Relaxed structures from a DFT study of Si substituting for Ni at the (011) twin boundary in MnP-type NiSi

They can include metastable forms and reference structures, such as a clean host or a free molecule. Learned potentials proposed many of the starting structures, and made any amorphous part.

A periodic cell (Ni79Si81), relaxed in r2SCAN with the first 24 atoms held:
160
Lattice="5.111 6.4961 0 -5.111 6.4961 0 0 0 28.746" pbc="T T T"
Ni 1.278 2.086 0
Ni -1.278 2.733 0
Ni -1.278 5.334 0
Ni 3.833 5.334 0
Ni -3.833 5.981 0
Ni 1.278 5.981 0
Ni 1.278 8.582 0
Ni -1.278 9.229 0
Si -0.401 0.762 0.951
Si 0.401 4.01 0.951
Si -0.401 7.258 0.951
Si 0.401 10.507 0.951
Si -2.846 5.54 1.96
Si 2.265 5.54 1.96
Si -2.265 8.788 1.96
Si 2.846 8.788 1.96
Si -0.291 2.292 26.787
Si 0.291 5.54 26.787
Si -0.291 8.788 26.787
Si 0.291 12.036 26.787
Si -2.956 4.011 27.796
Si 2.155 4.01 27.796
Si -2.155 7.258 27.796
Si 2.956 7.258 27.796
Ni -1.22 4.211 2.677
Ni -3.895 7.46 2.677
Ni 1.216 7.46 2.677
Ni -1.22 10.708 2.679
Ni 1.313 3.663 3.065
Ni -1.319 6.911 3.066
Ni 3.792 6.911 3.065
Ni 1.313 10.159 3.065
Si -0.35 2.343 3.831
Si 0.342 5.593 3.828
Si -0.349 8.839 3.83
Si 0.342 12.089 3.829
Si -2.192 3.988 4.777
Si 2.919 3.986 4.778
Si -2.932 7.235 4.778
Si 2.18 7.235 4.777
Ni 1.233 2.688 5.571
Ni -1.248 5.938 5.57
Ni 3.863 5.937 5.571
Ni 1.234 9.185 5.572
Ni -1.326 2.102 5.908
Ni 1.31 5.349 5.905
Ni -3.803 5.35 5.906
Ni -1.325 8.598 5.906
Si 0.354 0.801 6.682
Si -0.375 4.051 6.677
Si 0.356 7.297 6.681
Si -0.374 10.546 6.68
Si -2.205 5.686 7.643
Si 2.906 5.68 7.644
Si -2.93 8.926 7.645
Si 2.184 8.931 7.644
Ni 1.224 4.378 8.409
Ni -1.247 7.631 8.415
Ni 3.856 7.626 8.422
Ni 1.225 10.881 8.412
Ni -1.329 3.795 8.755
Ni -3.814 7.044 8.766
Ni 1.306 7.045 8.764
Ni -1.331 10.291 8.757
Si 0.346 2.499 9.546
Si -0.37 5.741 9.536
Si 0.364 9.001 9.538
Si -0.392 12.238 9.553
Si -2.925 4.134 10.491
Si 2.171 4.15 10.493
Si -2.224 7.378 10.486
Si 2.886 7.391 10.508
Ni -1.263 9.33 11.242
Ni -1.256 2.821 11.289
Ni -3.896 6.073 11.266
Ni 1.226 6.073 11.311
Ni 1.313 2.259 11.634
Ni -1.355 5.493 11.606
Ni 3.747 5.518 11.657
Ni 1.327 8.779 11.659
Si -0.35 7.466 12.268
Si -0.326 0.945 12.386
Si 0.28 4.187 12.406
Si 0.259 10.678 12.386
Si -3.017 5.647 13.331
Si -2.199 9.118 13.322
Si 2.138 5.752 13.429
Si 2.945 8.971 13.424
Ni -3.772 7.623 14.284
Ni 1.261 3.764 14.393
Ni -1.279 4.469 14.372
Si -1.279 7.017 14.373
Ni 3.832 7.039 14.374
Ni 1.293 10.26 14.354
Ni -1.278 10.932 14.372
Ni 1.214 7.624 14.462
Si -0.392 2.475 15.323
Si 0.415 12.249 15.318
Si 0.459 5.647 15.415
Si -0.358 9.119 15.425
Si -2.837 4.188 16.34
Si 2.297 4.183 16.36
Si 2.88 7.442 16.361
Si -2.207 7.467 16.478
Ni 1.228 2.284 17.086
Ni -1.202 5.494 17.142
Ni 3.919 5.519 17.091
Ni 1.241 8.757 17.113
Ni -3.782 6.074 17.435
Ni -1.301 2.822 17.458
Ni 1.339 6.074 17.481
Ni -1.294 9.33 17.505
Si -0.331 0.896 18.239
Si 0.368 4.135 18.256
Si -0.332 7.379 18.262
Si 0.383 10.647 18.253
Si -2.186 5.742 19.211
Si 2.946 5.743 19.194
Si -2.92 9.001 19.207
Si 2.208 8.995 19.201
Ni -1.227 3.795 19.991
Ni -3.862 7.046 19.983
Ni 1.258 7.045 19.981
Ni -1.226 10.291 19.989
Ni 1.329 4.385 20.334
Ni -1.31 7.632 20.332
Ni 3.809 7.626 20.325
Ni 1.33 10.875 20.338
Si 0.371 2.436 21.102
Si -0.351 5.686 21.104
Si 0.373 8.927 21.102
Si -0.351 12.177 21.103
Si 2.929 4.05 22.067
Si -2.181 4.052 22.07
Si -2.912 7.297 22.066
Si 2.201 7.298 22.065
Ni -1.23 2.102 22.838
Ni -3.866 5.35 22.842
Ni 1.247 5.351 22.841
Ni -1.231 8.598 22.841
Ni 1.321 2.689 23.175
Ni -1.308 5.938 23.177
Ni 3.803 5.937 23.176
Ni 1.322 9.184 23.176
Si 0.375 0.74 23.97
Si -0.363 3.988 23.97
Si 0.376 7.235 23.969
Si -0.364 10.483 23.969
Si -2.898 5.592 24.919
Si 2.213 5.592 24.918
Si -2.206 8.84 24.917
Si 2.905 8.839 24.916
Ni 1.242 3.663 25.682
Ni -1.236 6.912 25.681
Ni 3.874 6.911 25.683
Ni 1.243 10.159 25.682
Ni -1.336 4.211 26.07
Ni -3.772 7.46 26.07
Ni 1.339 7.46 26.07
Ni -1.336 10.708 26.067

A periodic cell (Ni79Si81), relaxed in r2SCAN with the first 24 atoms held:
160
Lattice="5.111 6.4961 0 -5.111 6.4961 0 0 0 28.746" pbc="T T T"
Ni 1.278 2.086 0
Ni -1.278 2.733 0
Ni -1.278 5.334 0
Ni 3.833 5.334 0
Ni -3.833 5.981 0
Ni 1.278 5.981 0
Ni 1.278 8.582 0
Ni -1.278 9.229 0
Si -0.401 0.762 0.951
Si 0.401 4.01 0.951
Si -0.401 7.258 0.951
Si 0.401 10.507 0.951
Si -2.846 5.54 1.96
Si 2.265 5.54 1.96
Si -2.265 8.788 1.96
Si 2.846 8.788 1.96
Si -0.291 2.292 26.787
Si 0.291 5.54 26.787
Si -0.291 8.788 26.787
Si 0.291 12.036 26.787
Si -2.956 4.011 27.796
Si 2.155 4.01 27.796
Si -2.155 7.258 27.796
Si 2.956 7.258 27.796
Ni -1.217 4.212 2.674
Ni -3.895 7.46 2.679
Ni 1.217 7.461 2.674
Ni -1.219 10.71 2.68
Ni 1.316 3.665 3.068
Ni -1.319 6.911 3.065
Ni 3.795 6.912 3.065
Ni 1.314 10.161 3.06
Si -0.346 2.344 3.832
Si 0.343 5.594 3.826
Si -0.351 8.842 3.826
Si 0.343 12.088 3.832
Si -2.185 3.99 4.771
Si 2.926 3.992 4.782
Si -2.93 7.238 4.778
Si 2.188 7.238 4.773
Ni 1.236 9.197 5.55
Ni 1.24 2.689 5.579
Ni -1.246 5.939 5.569
Ni 3.87 5.939 5.582
Ni -1.317 2.106 5.909
Ni -3.798 5.351 5.91
Ni 1.314 5.351 5.899
Ni -1.323 8.603 5.907
Si 0.365 0.802 6.693
Si -0.373 4.054 6.678
Si 0.368 7.313 6.652
Si -0.365 10.546 6.693
Si -2.213 5.698 7.638
Si 2.18 8.954 7.624
Si 2.905 5.677 7.653
Si -2.917 8.919 7.654
Ni 1.229 4.36 8.395
Ni -1.224 7.648 8.43
Ni 3.857 7.63 8.411
Ni 1.234 10.887 8.443
Ni 1.309 7.072 8.726
Ni -1.325 3.792 8.761
Ni -3.798 7.044 8.785
Ni -1.31 10.298 8.784
Si -0.385 5.747 9.447
Si 0.347 2.482 9.575
Si 0.398 9.016 9.59
Si -0.383 12.259 9.579
Si 2.176 3.997 10.474
Si -2.883 4.223 10.525
Si -2.179 7.416 10.523
Si 2.847 7.472 10.47
Ni -1.265 2.831 11.288
Ni -3.85 6.117 11.314
Ni -1.211 9.343 11.321
Si 1.244 5.939 11.419
Ni -1.178 5.601 11.625
Ni 3.691 5.569 11.626
Ni 1.331 2.241 11.706
Ni 1.342 8.912 11.725
Si -0.328 0.935 12.409
Si 0.259 10.801 12.434
Si -0.269 7.57 12.495
Si 0.118 4.011 12.624
Si -2.911 5.737 13.418
Si -2.157 8.993 13.459
Si 2.955 8.989 13.452
Si 2.16 5.688 13.615
Ni -1.266 7.007 14.392
Ni 3.839 7.025 14.393
Ni -3.82 7.646 14.392
Ni 1.283 10.277 14.356
Ni 1.292 3.727 14.481
Ni -1.285 4.385 14.533
Ni 1.288 7.656 14.484
Ni -1.26 10.892 14.472
Si 0.413 12.231 15.345
Si -0.394 2.437 15.387
Si 0.382 5.732 15.413
Si -0.375 8.972 15.379
Si -2.885 4.168 16.372
Si 2.272 4.2 16.423
Si -2.257 7.431 16.356
Si 2.864 7.423 16.385
Ni 1.231 2.268 17.099
Ni -1.235 5.492 17.112
Ni 3.916 5.506 17.124
Ni 1.222 8.733 17.129
Ni -1.318 2.816 17.482
Ni -3.79 6.06 17.468
Ni 1.321 6.064 17.507
Ni -1.302 9.305 17.483
Si -0.336 0.89 18.25
Si 0.348 4.129 18.261
Si -0.362 7.366 18.258
Si 0.365 10.62 18.257
Si -2.195 5.734 19.204
Si 2.934 5.742 19.212
Si -2.918 8.986 19.199
Si 2.193 8.984 19.213
Ni -1.238 3.79 19.995
Ni -3.868 7.038 19.994
Ni 1.244 7.035 19.994
Ni -1.236 10.287 19.992
Ni 1.32 4.375 20.337
Ni -1.319 7.622 20.334
Ni 3.801 7.626 20.332
Ni 1.32 10.868 20.34
Si 0.367 2.429 21.102
Si -0.361 5.677 21.104
Si 0.362 8.921 21.105
Si -0.358 12.173 21.106
Si -2.188 4.048 22.073
Si 2.925 4.048 22.07
Si -2.918 7.295 22.071
Si 2.196 7.296 22.069
Ni -1.235 2.1 22.841
Ni -3.87 5.348 22.843
Ni 1.241 5.349 22.841
Ni -1.237 8.595 22.843
Ni 1.317 2.689 23.176
Ni -1.313 5.935 23.179
Ni 3.799 5.935 23.18
Ni 1.316 9.182 23.178
Si 0.372 0.739 23.971
Si -0.367 3.986 23.971
Si 0.372 7.233 23.971
Si -0.368 10.48 23.971
Si -2.9 5.591 24.919
Si 2.21 5.591 24.919
Si -2.209 8.839 24.918
Si 2.903 8.839 24.918
Ni 1.24 3.662 25.683
Ni -1.238 6.911 25.683
Ni 3.873 6.91 25.683
Ni 1.241 10.158 25.683
Ni -1.337 4.212 26.071
Ni -3.773 7.459 26.071
Ni 1.338 7.46 26.07
Ni -1.337 10.708 26.069

A periodic cell (Ni79Si81), relaxed in r2SCAN with the first 24 atoms held:
160
Lattice="5.111 6.4961 0 -5.111 6.4961 0 0 0 28.746" pbc="T T T"
Ni 1.278 2.086 0
Ni -1.278 2.733 0
Ni -1.278 5.334 0
Ni 3.833 5.334 0
Ni -3.833 5.981 0
Ni 1.278 5.981 0
Ni 1.278 8.582 0
Ni -1.278 9.229 0
Si -0.401 0.762 0.951
Si 0.401 4.01 0.951
Si -0.401 7.258 0.951
Si 0.401 10.507 0.951
Si -2.846 5.54 1.96
Si 2.265 5.54 1.96
Si -2.265 8.788 1.96
Si 2.846 8.788 1.96
Si -0.291 2.292 26.787
Si 0.291 5.54 26.787
Si -0.291 8.788 26.787
Si 0.291 12.036 26.787
Si -2.956 4.011 27.796
Si 2.155 4.01 27.796
Si -2.155 7.258 27.796
Si 2.956 7.258 27.796
Ni -1.218 4.21 2.678
Ni -3.892 7.46 2.679
Ni 1.217 7.459 2.677
Ni -1.217 10.707 2.677
Ni 1.317 3.663 3.065
Ni -1.317 6.909 3.064
Ni 3.796 6.909 3.066
Ni 1.316 10.158 3.065
Si -0.344 2.342 3.827
Si 0.342 5.589 3.829
Si -0.346 8.837 3.829
Si 0.35 12.087 3.828
Si -2.184 3.979 4.777
Si 2.926 3.981 4.775
Si -2.919 7.232 4.778
Si 2.18 7.224 4.776
Ni 1.244 2.687 5.574
Ni -1.241 5.927 5.581
Ni 3.871 5.929 5.559
Ni 1.237 9.176 5.568
Ni -1.319 2.091 5.894
Ni -3.785 5.343 5.908
Ni 1.308 5.339 5.904
Ni -1.315 8.59 5.912
Si 0.373 0.798 6.664
Si -0.38 4.035 6.688
Si 0.359 7.29 6.692
Si -0.36 10.542 6.673
Si 2.902 5.671 7.625
Si -2.908 8.909 7.647
Si 2.187 8.927 7.634
Si -2.181 5.673 7.663
Ni 1.225 4.358 8.399
Ni 3.878 7.644 8.371
Ni 1.252 10.86 8.431
Ni -1.234 7.602 8.464
Ni -1.315 10.258 8.738
Ni -1.322 3.793 8.789
Ni -3.782 7.046 8.765
Ni 1.316 7.028 8.768
Si -0.37 12.247 9.388
Si 0.343 2.476 9.58
Si -0.339 5.718 9.619
Si 0.374 8.985 9.582
Si 2.189 4.044 10.438
Si 2.829 7.648 10.41
Si -2.936 4.189 10.544
Si -2.224 7.31 10.542
Ni -1.241 2.921 11.344
Ni 1.41 6.036 11.345
Ni -3.957 6.066 11.346
Ni -1.242 9.219 11.268
Si 3.777 5.703 11.519
Ni 1.367 2.298 11.688
Ni -1.335 5.514 11.722
Ni 1.313 8.829 11.727
Si 0.343 4.232 12.434
Si -0.258 7.402 12.415
Si -0.3 1.106 12.508
Si 0.121 10.655 12.512
Si -2.991 5.747 13.432
Si -2.121 9.013 13.439
Si 2.943 9.01 13.468
Si 2.191 5.748 13.559
Ni 1.296 3.784 14.403
Ni -1.284 4.44 14.381
Ni -1.287 7.033 14.37
Ni -3.836 7.684 14.39
Ni 1.274 7.676 14.407
Ni 1.256 10.286 14.398
Ni 3.83 7.064 14.46
Ni -1.286 10.896 14.566
Si -0.401 2.53 15.373
Si 0.371 5.758 15.369
Si -0.392 8.95 15.382
Si 0.398 12.264 15.371
Si -2.85 4.206 16.359
Si 2.235 4.216 16.401
Si -2.269 7.449 16.355
Si 2.857 7.472 16.404
Ni 1.216 2.286 17.106
Ni -1.228 5.531 17.112
Ni 3.893 5.532 17.108
Ni 1.217 8.782 17.116
Ni -1.32 2.851 17.493
Ni -3.793 6.087 17.48
Ni 1.307 6.091 17.482
Ni -1.317 9.334 17.474
Si -0.359 7.405 18.249
Si -0.35 0.909 18.254
Si 0.349 4.158 18.256
Si 0.349 10.654 18.252
Si -2.192 5.76 19.205
Si 2.919 5.76 19.199
Si -2.925 9.007 19.198
Si 2.185 9.008 19.21
Ni -1.242 3.811 19.993
Ni -3.874 7.058 19.992
Ni 1.236 7.057 19.991
Ni -1.244 10.307 19.99
Ni 1.315 4.395 20.335
Ni -1.322 7.646 20.329
Ni 3.792 7.642 20.334
Ni 1.315 10.893 20.334
Si 0.361 2.447 21.104
Si -0.366 5.698 21.104
Si 0.359 8.944 21.102
Si -0.366 12.191 21.101
Si -2.193 4.061 22.068
Si 2.919 4.062 22.068
Si -2.919 7.308 22.068
Si 2.189 7.31 22.068
Ni -1.24 2.112 22.84
Ni -3.874 5.361 22.84
Ni 1.237 5.361 22.839
Ni -1.239 8.609 22.839
Ni 1.315 2.699 23.178
Ni -1.316 5.946 23.18
Ni 3.795 5.948 23.176
Ni 1.313 9.195 23.177
Si 0.369 0.749 23.97
Si -0.37 3.995 23.97
Si 0.368 7.245 23.971
Si -0.371 10.493 23.971
Si -2.903 5.595 24.918
Si 2.209 5.595 24.917
Si -2.209 8.843 24.917
Si 2.901 8.843 24.917
Ni 1.239 3.665 25.683
Ni -1.239 6.913 25.683
Ni 3.872 6.913 25.683
Ni 1.239 10.161 25.683
Ni -1.338 4.214 26.069
Ni -3.774 7.462 26.07
Ni 1.338 7.461 26.071
Ni -1.338 10.71 26.071

A periodic cell (Ni79Si81), relaxed in r2SCAN with the first 24 atoms held:
160
Lattice="5.111 6.4961 0 -5.111 6.4961 0 0 0 28.746" pbc="T T T"
Ni 1.278 2.086 0
Ni -1.278 2.733 0
Ni -1.278 5.334 0
Ni 3.833 5.334 0
Ni -3.833 5.981 0
Ni 1.278 5.981 0
Ni 1.278 8.582 0
Ni -1.278 9.229 0
Si -0.401 0.762 0.951
Si 0.401 4.01 0.951
Si -0.401 7.258 0.951
Si 0.401 10.507 0.951
Si -2.846 5.54 1.96
Si 2.265 5.54 1.96
Si -2.265 8.788 1.96
Si 2.846 8.788 1.96
Si -0.291 2.292 26.787
Si 0.291 5.54 26.787
Si -0.291 8.788 26.787
Si 0.291 12.036 26.787
Si -2.956 4.011 27.796
Si 2.155 4.01 27.796
Si -2.155 7.258 27.796
Si 2.956 7.258 27.796
Ni -1.219 4.211 2.677
Ni -3.895 7.461 2.677
Ni 1.216 7.462 2.678
Ni -1.219 10.708 2.676
Ni 1.314 3.664 3.066
Ni -1.32 6.912 3.064
Ni 3.793 6.911 3.063
Ni 1.314 10.159 3.063
Si -0.35 2.344 3.83
Si 0.341 5.594 3.825
Si -0.349 8.84 3.828
Si 0.344 12.089 3.827
Si -2.19 3.989 4.775
Si 2.925 3.986 4.777
Si -2.93 7.237 4.776
Si 2.183 7.234 4.777
Ni 1.237 2.689 5.568
Ni -1.248 5.94 5.57
Ni 3.869 5.938 5.568
Ni 1.236 9.185 5.567
Ni -1.323 2.102 5.907
Ni 1.312 5.348 5.894
Ni -3.799 5.352 5.905
Ni -1.319 8.598 5.905
Si 0.36 0.805 6.683
Si -0.377 4.054 6.674
Si 0.362 7.295 6.679
Si -0.37 10.548 6.679
Si -2.205 5.691 7.646
Si 2.911 5.688 7.636
Si -2.915 8.934 7.639
Si 2.185 8.934 7.64
Ni 1.228 4.392 8.382
Ni -1.239 7.632 8.418
Ni 3.859 7.632 8.416
Ni 1.23 10.878 8.412
Ni -1.334 3.807 8.756
Ni -3.804 7.052 8.766
Ni 1.31 7.05 8.764
Ni -1.318 10.3 8.759
Si 0.353 2.516 9.509
Si -0.361 5.743 9.542
Si -0.368 12.246 9.547
Si 0.368 8.998 9.553
Si -2.933 4.148 10.503
Si 2.171 4.15 10.468
Si -2.206 7.376 10.495
Si 2.88 7.395 10.5
Ni -1.256 9.322 11.239
Ni -1.251 2.841 11.269
Ni -3.883 6.087 11.312
Ni 1.226 6.073 11.309
Ni 1.317 2.276 11.575
Ni -1.334 5.5 11.624
Ni 3.746 5.492 11.616
Ni 1.314 8.77 11.672
Si -0.368 0.949 12.291
Si 0.308 4.19 12.394
Si -0.329 7.434 12.408
Si 0.263 10.688 12.393
Si -2.137 9.054 13.314
Si -2.936 5.663 13.358
Si 2.166 5.767 13.422
Si 2.957 8.983 13.392
Ni -1.266 4.437 14.333
Ni -1.309 10.917 14.349
Ni 1.267 3.7 14.386
Ni -1.375 7.099 14.38
Ni 3.914 7.104 14.374
Ni 1.267 7.661 14.365
Ni 1.274 10.256 14.364
Si -3.787 7.667 14.602
Si 0.374 5.766 15.324
Si -0.407 8.994 15.334
Si -0.518 2.596 15.414
Si 0.331 12.099 15.398
Si -2.823 4.185 16.339
Si 2.265 4.207 16.343
Si 2.872 7.422 16.35
Si -2.128 7.436 16.502
Ni 1.23 2.262 17.057
Ni -1.2 5.482 17.147
Ni 1.235 8.766 17.08
Ni 3.891 5.499 17.151
Ni -3.789 6.075 17.442
Ni 1.324 6.063 17.442
Ni -1.313 2.82 17.511
Ni -1.301 9.334 17.477
Si 0.379 10.633 18.25
Si -0.346 0.885 18.258
Si 0.383 4.128 18.26
Si -0.311 7.394 18.268
Si -2.191 5.74 19.212
Si 2.915 5.741 19.22
Si -2.919 8.992 19.195
Si 2.183 8.988 19.201
Ni -1.237 3.792 19.988
Ni -3.866 7.045 19.982
Ni 1.243 7.04 19.995
Ni -1.233 10.29 19.983
Ni 1.322 4.373 20.345
Ni -1.312 7.623 20.336
Ni 3.794 7.627 20.336
Ni 1.321 10.871 20.336
Si 0.363 2.428 21.106
Si -0.357 5.674 21.109
Si 0.362 8.93 21.11
Si -0.356 12.176 21.103
Si -2.188 4.045 22.068
Si 2.927 4.046 22.066
Si -2.919 7.293 22.068
Si 2.193 7.292 22.074
Ni -1.237 2.098 22.841
Ni -3.87 5.343 22.845
Ni 1.242 5.342 22.849
Ni -1.237 8.593 22.84
Ni 1.317 2.684 23.178
Ni -1.314 5.933 23.178
Ni 3.801 5.933 23.177
Ni 1.316 9.18 23.182
Si 0.372 0.735 23.97
Si -0.369 3.982 23.97
Si 0.37 7.23 23.971
Si -0.369 10.479 23.972
Si -2.9 5.591 24.921
Si 2.213 5.591 24.921
Si -2.207 8.838 24.918
Si 2.905 8.839 24.919
Ni 1.241 3.663 25.682
Ni -1.239 6.91 25.684
Ni 3.874 6.91 25.683
Ni 1.241 10.158 25.683
Ni -1.337 4.211 26.07
Ni -3.773 7.46 26.07
Ni 1.338 7.46 26.068
Ni -1.337 10.706 26.07

A periodic cell (Ni79Si81), relaxed in r2SCAN with the first 24 atoms held:
160
Lattice="5.111 6.4961 0 -5.111 6.4961 0 0 0 28.746" pbc="T T T"
Ni 1.278 2.086 0
Ni -1.278 2.733 0
Ni -1.278 5.334 0
Ni 3.833 5.334 0
Ni -3.833 5.981 0
Ni 1.278 5.981 0
Ni 1.278 8.582 0
Ni -1.278 9.229 0
Si -0.401 0.762 0.951
Si 0.401 4.01 0.951
Si -0.401 7.258 0.951
Si 0.401 10.507 0.951
Si -2.846 5.54 1.96
Si 2.265 5.54 1.96
Si -2.265 8.788 1.96
Si 2.846 8.788 1.96
Si -0.291 2.292 26.787
Si 0.291 5.54 26.787
Si -0.291 8.788 26.787
Si 0.291 12.036 26.787
Si -2.956 4.011 27.796
Si 2.155 4.01 27.796
Si -2.155 7.258 27.796
Si 2.956 7.258 27.796
Ni -1.218 4.21 2.677
Ni -3.894 7.46 2.678
Ni 1.217 7.46 2.679
Ni -1.219 10.707 2.677
Ni 1.314 3.663 3.066
Ni -1.319 6.91 3.064
Ni 3.794 6.91 3.063
Ni 1.315 10.158 3.064
Si -0.349 2.342 3.829
Si 0.342 5.592 3.826
Si -0.349 8.839 3.828
Si 0.344 12.087 3.826
Si -2.187 3.982 4.775
Si 2.924 3.981 4.777
Si -2.928 7.231 4.777
Si 2.185 7.229 4.776
Ni 1.237 2.684 5.569
Ni -1.246 5.933 5.571
Ni 3.869 5.932 5.569
Ni 1.238 9.18 5.565
Ni -1.32 2.096 5.907
Ni -3.798 5.342 5.902
Ni 1.312 5.341 5.898
Ni -1.32 8.593 5.906
Si 0.362 0.796 6.679
Si -0.373 4.045 6.68
Si 0.362 7.292 6.673
Si -0.37 10.54 6.679
Si -2.202 5.678 7.644
Si 2.911 5.673 7.638
Si -2.921 8.923 7.641
Si 2.192 8.927 7.637
Ni 1.231 4.372 8.401
Ni -1.241 7.625 8.411
Ni 3.865 7.622 8.412
Ni 1.232 10.869 8.411
Ni -1.325 3.792 8.764
Ni -3.803 7.043 8.764
Ni 1.311 7.038 8.752
Ni -1.321 10.286 8.759
Si 0.361 2.495 9.55
Si -0.363 5.739 9.528
Si 0.37 8.986 9.544
Si -0.367 12.235 9.536
Si -2.937 4.136 10.497
Si 2.17 4.126 10.486
Si -2.212 7.378 10.489
Si 2.865 7.392 10.479
Ni -1.245 9.315 11.236
Ni -1.257 2.837 11.27
Ni -3.881 6.073 11.304
Ni 1.229 6.061 11.303
Ni -1.339 5.498 11.6
Ni 3.752 5.481 11.602
Ni 1.322 2.26 11.684
Ni 1.317 8.763 11.663
Si -0.428 0.939 12.245
Si 0.289 4.205 12.402
Si -0.318 7.421 12.397
Si 0.265 10.678 12.407
Si -2.895 5.601 13.35
Si -2.045 9.09 13.331
Si 2.175 5.764 13.421
Si 2.957 8.993 13.411
Si -3.881 7.666 14.151
Ni 1.282 3.699 14.362
Ni -1.251 4.42 14.391
Ni -1.364 7.102 14.37
Ni 3.923 7.098 14.365
Ni 1.282 7.66 14.379
Ni 1.276 10.255 14.384
Ni -1.295 10.933 14.41
Si 0.384 5.767 15.323
Si -0.426 2.558 15.431
Si -0.408 8.982 15.353
Si 0.374 12.16 15.389
Si 2.882 7.435 16.339
Si -2.821 4.193 16.352
Si 2.247 4.193 16.351
Si -2.189 7.446 16.456
Ni -1.194 5.493 17.133
Ni 3.887 5.501 17.124
Ni 1.238 8.772 17.071
Ni 1.235 2.279 17.166
Ni -3.787 6.088 17.435
Ni 1.326 6.074 17.436
Ni -1.302 2.827 17.506
Ni -1.308 9.338 17.478
Si -0.328 7.397 18.246
Si 0.374 10.645 18.243
Si -0.351 0.882 18.251
Si 0.382 4.152 18.278
Si 2.914 5.744 19.205
Si -2.19 5.751 19.201
Si -2.911 9.013 19.235
Si 2.185 8.999 19.192
Ni -1.239 3.805 19.987
Ni -3.865 7.053 19.98
Ni 1.243 7.052 19.982
Ni -1.224 10.304 19.99
Ni -1.306 7.633 20.331
Ni 3.792 7.633 20.329
Ni 1.323 10.879 20.333
Ni 1.325 4.392 20.363
Si 0.358 2.439 21.107
Si -0.358 5.689 21.11
Si 0.368 8.936 21.106
Si -0.353 12.189 21.101
Si -2.188 4.052 22.067
Si 2.93 4.055 22.073
Si -2.917 7.301 22.063
Si 2.192 7.296 22.067
Ni -1.238 2.103 22.841
Ni -3.869 5.353 22.842
Ni -1.234 8.599 22.839
Ni 1.243 5.348 22.852
Ni 1.317 2.69 23.179
Ni -1.315 5.939 23.179
Ni 3.802 5.941 23.177
Ni 1.318 9.185 23.18
Si 0.373 0.742 23.971
Si -0.371 3.987 23.97
Si 0.371 7.235 23.97
Si -0.366 10.486 23.971
Si -2.9 5.593 24.92
Si 2.214 5.594 24.922
Si -2.206 8.84 24.917
Si 2.904 8.841 24.918
Ni 1.241 3.664 25.681
Ni -1.238 6.911 25.684
Ni 3.874 6.912 25.683
Ni 1.241 10.159 25.683
Ni -1.337 4.212 26.07
Ni -3.772 7.462 26.07
Ni 1.338 7.462 26.068
Ni -1.337 10.708 26.07
